Relaxed crystal structures

W2RhZn (P4/nmm), relaxed in r2SCAN:
{"group": "P4/nmm", "origin": 2, "cell": {"a": 4.446, "c": 5.945}, "sites": [["W", "2a", 0.75, 0.25, 0], ["W", "2c", 0.25, 0.25, 0.2513], ["Rh", "2c", 0.25, 0.25, 0.7313], ["Zn", "2b", 0.75, 0.25, 0.5]]}

W2RhZn (P4/nmm), relaxed in r2SCAN:
{"group": "P4/nmm", "origin": 2, "cell": {"a": 3.143, "c": 11.989}, "sites": [["W", "2c", 0.25, 0.25, 0.0651], ["W", "2c", 0.75, 0.75, 0.1985], ["Rh", "2c", 0.25, 0.25, 0.3217], ["Zn", "2c", 0.75, 0.75, 0.4438]]}

W2RhZn (Pmmn), relaxed in r2SCAN:
{"group": "Pmmn", "origin": 2, "cell": {"a": 4.466, "b": 5.31, "c": 4.945}, "sites": [["W", "4e", 0.25, -0.0007, 0.8482], ["Rh", "2a", 0.25, 0.25, 0.3637], ["Zn", "2b", 0.25, 0.75, 0.3502]]}

WRh (Pmma), no spin, relaxed in r2SCAN:
{"group": "Pmma", "cell": {"a": 4.431, "b": 2.742, "c": 4.813}, "sites": [["W", "2e", 0.25, 0, 0.1726], ["Rh", "2f", 0.25, 0.5, 0.6744]]}

W2RhZn (P4/nmm), relaxed in r2SCAN:
{"group": "P4/nmm", "origin": 2, "cell": {"a": 3.128, "c": 120.688}, "sites": [["W", "2c", 0.25, 0.25, 0.0066], ["W", "2c", 0.75, 0.75, 0.0199], ["W", "2c", 0.25, 0.25, 0.0331], ["W", "2c", 0.75, 0.75, 0.0464], ["W", "2c", 0.25, 0.25, 0.0597], ["W", "2c", 0.75, 0.75, 0.0729], ["W", "2c", 0.25, 0.25, 0.0862], ["W", "2c", 0.75, 0.75, 0.0994], ["W", "2c", 0.25, 0.25, 0.1127], ["W", "2c", 0.75, 0.75, 0.126], ["W", "2c", 0.25, 0.25, 0.1392], ["W", "2c", 0.75, 0.75, 0.1525], ["W", "2c", 0.25, 0.25, 0.1657], ["W", "2c", 0.75, 0.75, 0.179], ["W", "2c", 0.25, 0.25, 0.1922], ["W", "2c", 0.75, 0.75, 0.2055], ["W", "2c", 0.25, 0.25, 0.2187], ["W", "2c", 0.75, 0.75, 0.2321], ["W", "2c", 0.25, 0.25, 0.2452], ["W", "2c", 0.75, 0.75, 0.2584], ["Rh", "2c", 0.25, 0.25, 0.2705], ["Zn", "2c", 0.75, 0.75, 0.2833], ["Rh", "2c", 0.25, 0.25, 0.2943], ["Zn", "2c", 0.75, 0.75, 0.3063], ["Rh", "2c", 0.25, 0.25, 0.3179], ["Zn", "2c", 0.75, 0.75, 0.3298], ["Rh", "2c", 0.25, 0.25, 0.3415], ["Zn", "2c", 0.75, 0.75, 0.3533], ["Rh", "2c", 0.25, 0.25, 0.3651], ["Zn", "2c", 0.75, 0.75, 0.3769], ["Rh", "2c", 0.25, 0.25, 0.3886], ["Zn", "2c", 0.75, 0.75, 0.4004], ["Rh", "2c", 0.25, 0.25, 0.4122], ["Zn", "2c", 0.75, 0.75, 0.424], ["Rh", "2c", 0.25, 0.25, 0.4358], ["Zn", "2c", 0.75, 0.75, 0.4475], ["Rh", "2c", 0.25, 0.25, 0.4593], ["Zn", "2c", 0.75, 0.75, 0.4709], ["Rh", "2c", 0.25, 0.25, 0.4831], ["Zn", "2c", 0.75, 0.75, 0.4939]]}

W2RhZn (Pmma), relaxed in r2SCAN:
{"group": "Pmma", "cell": {"a": 4.382, "b": 3.136, "c": 86.084}, "sites": [["W", "2e", 0.25, 0, 0.0132], ["W", "2f", 0.75, 0.5, 0.0132], ["W", "2e", 0.75, 0, 0.0396], ["W", "2f", 0.25, 0.5, 0.0396], ["W", "2e", 0.25, 0, 0.0659], ["W", "2f", 0.75, 0.5, 0.066], ["W", "2e", 0.75, 0, 0.0923], ["W", "2f", 0.25, 0.5, 0.0924], ["W", "2e", 0.25, 0, 0.1187], ["W", "2f", 0.75, 0.5, 0.1187], ["W", "2e", 0.75, 0, 0.145], ["W", "2f", 0.25, 0.5, 0.1451], ["W", "2e", 0.25, 0, 0.1714], ["W", "2f", 0.75, 0.5, 0.1716], ["W", "2e", 0.75, 0, 0.1977], ["W", "2f", 0.25, 0.5, 0.1979], ["W", "2e", 0.25, 0, 0.2241], ["W", "2f", 0.75, 0.5, 0.2243], ["W", "2e", 0.75, 0, 0.2499], ["W", "2f", 0.25, 0.5, 0.2509], ["Rh", "2e", 0.25, 0, 0.2748], ["Zn", "2f", 0.75, 0.5, 0.276], ["Rh", "2e", 0.75, 0, 0.2993], ["Zn", "2f", 0.25, 0.5, 0.2997], ["Rh", "2e", 0.25, 0, 0.3232], ["Zn", "2f", 0.75, 0.5, 0.3231], ["Rh", "2e", 0.75, 0, 0.3467], ["Zn", "2f", 0.25, 0.5, 0.3467], ["Rh", "2e", 0.25, 0, 0.3703], ["Zn", "2f", 0.75, 0.5, 0.3703], ["Rh", "2e", 0.75, 0, 0.3939], ["Zn", "2f", 0.25, 0.5, 0.3939], ["Rh", "2e", 0.25, 0, 0.4175], ["Zn", "2f", 0.75, 0.5, 0.4175], ["Rh", "2e", 0.75, 0, 0.441], ["Zn", "2f", 0.25, 0.5, 0.441], ["Rh", "2e", 0.25, 0, 0.4646], ["Zn", "2f", 0.75, 0.5, 0.4646], ["Rh", "2e", 0.75, 0, 0.4882], ["Zn", "2f", 0.25, 0.5, 0.4882]]}

W2RhZn (P4mm), relaxed in r2SCAN:
{"group": "P4mm", "cell": {"a": 3.126, "c": 120.812}, "sites": [["W", "1a", 0, 0, 0], ["W", "1b", 0.5, 0.5, 0.0125], ["W", "1a", 0, 0, 0.0259], ["W", "1b", 0.5, 0.5, 0.0391], ["W", "1a", 0, 0, 0.0523], ["W", "1b", 0.5, 0.5, 0.0656], ["W", "1a", 0, 0, 0.0788], ["W", "1b", 0.5, 0.5, 0.0921], ["W", "1a", 0, 0, 0.1053], ["W", "1b", 0.5, 0.5, 0.1186], ["W", "1a", 0, 0, 0.1318], ["W", "1b", 0.5, 0.5, 0.145], ["W", "1a", 0, 0, 0.1583], ["W", "1b", 0.5, 0.5, 0.1715], ["W", "1a", 0, 0, 0.1848], ["W", "1b", 0.5, 0.5, 0.198], ["W", "1a", 0, 0, 0.2113], ["W", "1b", 0.5, 0.5, 0.2245], ["W", "1a", 0, 0, 0.2378], ["W", "1b", 0.5, 0.5, 0.251], ["W", "1a", 0, 0, 0.2643], ["W", "1b", 0.5, 0.5, 0.2775], ["W", "1a", 0, 0, 0.2908], ["W", "1b", 0.5, 0.5, 0.304], ["W", "1a", 0, 0, 0.3173], ["W", "1b", 0.5, 0.5, 0.3305], ["W", "1a", 0, 0, 0.3438], ["W", "1b", 0.5, 0.5, 0.3571], ["W", "1a", 0, 0, 0.3703], ["W", "1b", 0.5, 0.5, 0.3836], ["W", "1a", 0, 0, 0.3968], ["W", "1b", 0.5, 0.5, 0.4101], ["W", "1a", 0, 0, 0.4233], ["W", "1b", 0.5, 0.5, 0.4366], ["W", "1a", 0, 0, 0.4498], ["W", "1b", 0.5, 0.5, 0.4631], ["W", "1a", 0, 0, 0.4762], ["W", "1b", 0.5, 0.5, 0.4896], ["W", "1a", 0, 0, 0.5028], ["W", "1b", 0.5, 0.5, 0.5159], ["Rh", "1a", 0, 0, 0.5281], ["Zn", "1b", 0.5, 0.5, 0.5409], ["Rh", "1a", 0, 0, 0.5518], ["Zn", "1b", 0.5, 0.5, 0.5639], ["Rh", "1a", 0, 0, 0.5755], ["Zn", "1b", 0.5, 0.5, 0.5873], ["Rh", "1a", 0, 0, 0.599], ["Zn", "1b", 0.5, 0.5, 0.6108], ["Rh", "1a", 0, 0, 0.6226], ["Zn", "1b", 0.5, 0.5, 0.6344], ["Rh", "1a", 0, 0, 0.6462], ["Zn", "1b", 0.5, 0.5, 0.6579], ["Rh", "1a", 0, 0, 0.6697], ["Zn", "1b", 0.5, 0.5, 0.6815], ["Rh", "1a", 0, 0, 0.6933], ["Zn", "1b", 0.5, 0.5, 0.705], ["Rh", "1a", 0, 0, 0.7168], ["Zn", "1b", 0.5, 0.5, 0.7286], ["Rh", "1a", 0, 0, 0.7404], ["Zn", "1b", 0.5, 0.5, 0.7521], ["Rh", "1a", 0, 0, 0.7639], ["Zn", "1b", 0.5, 0.5, 0.7757], ["Rh", "1a", 0, 0, 0.7874], ["Zn", "1b", 0.5, 0.5, 0.7992], ["Rh", "1a", 0, 0, 0.811], ["Zn", "1b", 0.5, 0.5, 0.8228], ["Rh", "1a", 0, 0, 0.8346], ["Zn", "1b", 0.5, 0.5, 0.8463], ["Rh", "1a", 0, 0, 0.8581], ["Zn", "1b", 0.5, 0.5, 0.8699], ["Rh", "1a", 0, 0, 0.8817], ["Zn", "1b", 0.5, 0.5, 0.8934], ["Rh", "1a", 0, 0, 0.9052], ["Zn", "1b", 0.5, 0.5, 0.917], ["Rh", "1a", 0, 0, 0.9287], ["Zn", "1b", 0.5, 0.5, 0.9405], ["Rh", "1a", 0, 0, 0.9523], ["Zn", "1b", 0.5, 0.5, 0.964], ["Rh", "1a", 0, 0, 0.9765], ["Zn", "1b", 0.5, 0.5, 0.9871]]}

RhZn (Pm-3m), no spin, relaxed in r2SCAN:
{"group": "Pm-3m", "cell": {"a": 2.985}, "sites": [["Rh", "1a", 0, 0, 0], ["Zn", "1b", 0.5, 0.5, 0.5]]}

W2RhZn (P4/mmm), relaxed in r2SCAN:
{"group": "P4/mmm", "cell": {"a": 4.42, "c": 60.447}, "sites": [["W", "1a", 0, 0, 0], ["W", "1c", 0.5, 0.5, 0], ["W", "4i", 0, 0.5, 0.0265], ["W", "2g", 0, 0, 0.0529], ["W", "2h", 0.5, 0.5, 0.0529], ["W", "4i", 0, 0.5, 0.0795], ["W", "2g", 0, 0, 0.1059], ["W", "2h", 0.5, 0.5, 0.1059], ["W", "4i", 0, 0.5, 0.1326], ["W", "2g", 0, 0, 0.1588], ["W", "2h", 0.5, 0.5, 0.1588], ["W", "4i", 0, 0.5, 0.1856], ["W", "2g", 0, 0, 0.2118], ["W", "2h", 0.5, 0.5, 0.2118], ["W", "4i", 0, 0.5, 0.2379], ["Rh", "2g", 0, 0, 0.2628], ["Rh", "2h", 0.5, 0.5, 0.2629], ["Zn", "4i", 0, 0.5, 0.2877], ["Zn", "2g", 0, 0, 0.3108], ["Zn", "2h", 0.5, 0.5, 0.3109], ["Rh", "4i", 0, 0.5, 0.333], ["Zn", "2g", 0, 0, 0.3564], ["Zn", "2h", 0.5, 0.5, 0.3569], ["Rh", "4i", 0, 0.5, 0.3813], ["W", "2g", 0, 0, 0.4053], ["Zn", "2h", 0.5, 0.5, 0.4051], ["Rh", "4i", 0, 0.5, 0.429], ["Zn", "2g", 0, 0, 0.454], ["Zn", "2h", 0.5, 0.5, 0.4536], ["Rh", "4i", 0, 0.5, 0.4764], ["Zn", "1b", 0, 0, 0.5], ["Zn", "1d", 0.5, 0.5, 0.5]]}

W2RhZn (Pmma), relaxed in r2SCAN:
{"group": "Pmma", "cell": {"a": 4.425, "b": 4.425, "c": 60.32}, "sites": [["W", "2e", 0.25, 0, 0.0134], ["W", "2f", 0.75, 0.5, 0.0134], ["W", "2e", 0.75, 0, 0.0397], ["W", "2f", 0.25, 0.5, 0.0397], ["W", "2e", 0.25, 0, 0.0664], ["W", "2f", 0.75, 0.5, 0.0664], ["W", "2e", 0.75, 0, 0.0927], ["W", "2f", 0.25, 0.5, 0.0927], ["W", "2e", 0.25, 0, 0.1194], ["W", "2f", 0.75, 0.5, 0.1194], ["W", "2e", 0.75, 0, 0.1457], ["W", "2f", 0.25, 0.5, 0.1456], ["W", "2e", 0.25, 0, 0.1725], ["W", "2f", 0.75, 0.5, 0.1725], ["W", "2e", 0.75, 0, 0.1987], ["W", "2f", 0.25, 0.5, 0.1987], ["W", "2e", 0.25, 0, 0.2248], ["W", "2f", 0.75, 0.5, 0.2248], ["Rh", "2e", 0.75, 0, 0.2497], ["Rh", "2f", 0.25, 0.5, 0.2498], ["Zn", "2e", 0.25, 0, 0.2744], ["Zn", "2f", 0.75, 0.5, 0.2744], ["Zn", "2e", 0.75, 0, 0.2967], ["Zn", "2f", 0.25, 0.5, 0.2973], ["Rh", "2e", 0.25, 0, 0.3206], ["Rh", "2f", 0.75, 0.5, 0.3205], ["W", "2e", 0.75, 0, 0.3447], ["Zn", "2f", 0.25, 0.5, 0.3447], ["Rh", "2e", 0.25, 0, 0.3686], ["Rh", "2f", 0.75, 0.5, 0.3685], ["Zn", "2e", 0.75, 0, 0.3932], ["Zn", "2f", 0.25, 0.5, 0.3922], ["Rh", "2e", 0.25, 0, 0.4168], ["Rh", "2f", 0.75, 0.5, 0.4168], ["Zn", "2e", 0.75, 0, 0.4407], ["W", "2f", 0.25, 0.5, 0.4406], ["Rh", "2e", 0.25, 0, 0.4648], ["Rh", "2f", 0.75, 0.5, 0.4648], ["Zn", "2e", 0.75, 0, 0.4884], ["Zn", "2f", 0.25, 0.5, 0.489]]}

W2RhZn (P4/nmm), relaxed in r2SCAN:
{"group": "P4/nmm", "origin": 2, "cell": {"a": 4.422, "c": 60.424}, "sites": [["W", "2c", 0.25, 0.25, 0], ["W", "4f", 0.75, 0.25, 0.0265], ["W", "2c", 0.25, 0.25, 0.0529], ["W", "2c", 0.75, 0.75, 0.0529], ["W", "4f", 0.75, 0.25, 0.0795], ["W", "2c", 0.25, 0.25, 0.1059], ["W", "2c", 0.75, 0.75, 0.1059], ["W", "4f", 0.75, 0.25, 0.1326], ["W", "2c", 0.25, 0.25, 0.1588], ["W", "2c", 0.75, 0.75, 0.1588], ["W", "4f", 0.75, 0.25, 0.1856], ["W", "2c", 0.25, 0.25, 0.2118], ["W", "2c", 0.75, 0.75, 0.2119], ["W", "4f", 0.75, 0.25, 0.2381], ["Rh", "2c", 0.25, 0.25, 0.2624], ["Rh", "2c", 0.75, 0.75, 0.2625], ["Zn", "4f", 0.75, 0.25, 0.2882], ["Rh", "2c", 0.25, 0.25, 0.3109], ["Rh", "2c", 0.75, 0.75, 0.311], ["Zn", "4f", 0.75, 0.25, 0.334], ["Zn", "2c", 0.25, 0.25, 0.3574], ["Zn", "2c", 0.75, 0.75, 0.3575], ["Rh", "4f", 0.75, 0.25, 0.3802], ["Zn", "2c", 0.25, 0.25, 0.4031], ["Zn", "2c", 0.75, 0.75, 0.4036], ["Rh", "4f", 0.75, 0.25, 0.4284], ["W", "2c", 0.25, 0.25, 0.4518], ["Zn", "2c", 0.75, 0.75, 0.452], ["Rh", "4f", 0.75, 0.25, 0.4761], ["Zn", "2c", 0.25, 0.25, 0.5005]]}

W2RhZn (P4/nmm), no spin, relaxed in r2SCAN:
{"group": "P4/nmm", "origin": 2, "cell": {"a": 3.132, "c": 60.194}, "sites": [["W", "2c", 0.25, 0.25, 0.0132], ["W", "2c", 0.75, 0.75, 0.0399], ["W", "2c", 0.25, 0.25, 0.0663], ["W", "2c", 0.75, 0.75, 0.093], ["W", "2c", 0.25, 0.25, 0.1194], ["W", "2c", 0.75, 0.75, 0.1462], ["W", "2c", 0.25, 0.25, 0.1725], ["W", "2c", 0.75, 0.75, 0.1993], ["W", "2c", 0.25, 0.25, 0.2256], ["W", "2c", 0.75, 0.75, 0.252], ["Rh", "2c", 0.25, 0.25, 0.2764], ["Zn", "2c", 0.75, 0.75, 0.302], ["Rh", "2c", 0.25, 0.25, 0.324], ["Zn", "2c", 0.75, 0.75, 0.3481], ["Rh", "2c", 0.25, 0.25, 0.3712], ["Zn", "2c", 0.75, 0.75, 0.3949], ["Rh", "2c", 0.25, 0.25, 0.4184], ["Zn", "2c", 0.75, 0.75, 0.4417], ["Rh", "2c", 0.25, 0.25, 0.4662], ["Zn", "2c", 0.75, 0.75, 0.4879]]}

W2RhZn (Cmme), relaxed in r2SCAN:
{"group": "Cmme", "cell": {"a": 4.416, "b": 13.231, "c": 36.379}, "sites": [["W", "4g", 0, 0.25, 0.0219], ["W", "4g", 0, 0.25, 0.1098], ["W", "4g", 0, 0.25, 0.1975], ["W", "4g", 0, 0.25, 0.5984], ["W", "4g", 0, 0.25, 0.8454], ["W", "4g", 0, 0.25, 0.9335], ["W", "8m", 0, 0.0834, 0.0662], ["W", "8m", 0, 0.0824, 0.802], ["W", "8m", 0, 0.0833, 0.8899], ["W", "8m", 0, 0.0835, 0.9781], ["W", "8m", 0, 0.0836, 0.1542], ["W", "8m", 0, 0.0878, 0.2413], ["Rh", "4g", 0, 0.25, 0.2821], ["Rh", "4g", 0, 0.25, 0.3618], ["Rh", "4g", 0, 0.25, 0.4417], ["Rh", "8m", 0, 0.0796, 0.7184], ["Rh", "8m", 0, 0.0856, 0.5581], ["Rh", "8m", 0, 0.0884, 0.6384], ["Zn", "4g", 0, 0.25, 0.5187], ["Zn", "4g", 0, 0.25, 0.679], ["Zn", "4g", 0, 0.25, 0.7571], ["Zn", "8m", 0, 0.0812, 0.4015], ["Zn", "8m", 0, 0.0826, 0.3232], ["Zn", "8m", 0, 0.0833, 0.4808]]}
